Relaxed surfaces of NbTi3C3N (Pm-3m)

Miller indices refer to the conventional cell with roughly a = 4.3 Å. A slab's termination, or an adsorbate's site, needn't be the most stable one. Unless it was free, the lattice is the bulk crystal's, which may come from another functional.

A (100) slab (9 C, 3 N, 3 Nb and 9 Ti atoms), relaxed in r2SCAN with the first 8 atoms held:
24
Lattice="4.3495 0 0 0 4.3495 0 0 0 25.6537" pbc="T T F"
Nb 0 0 11.739
C 2.175 0 11.739
C 0 2.175 11.739
Ti 2.175 2.175 11.739
C 0 0 13.914
Ti 2.175 0 13.914
Ti 0 2.175 13.914
N 2.175 2.175 13.914
C 2.175 0 7.375
C 0 2.175 7.375
Nb 0 0 7.484
Ti 2.175 2.175 7.538
C 0 0 9.523
Ti 2.175 0 9.601
Ti 0 2.175 9.601
N 2.175 2.175 9.561
Nb 0 0 16.063
C 2.175 0 16.11
C 0 2.175 16.11
Ti 2.175 2.175 16.062
Ti 2.175 0 18.16
Ti 0 2.175 18.16
N 2.175 2.175 18.199
C 0 0 18.343
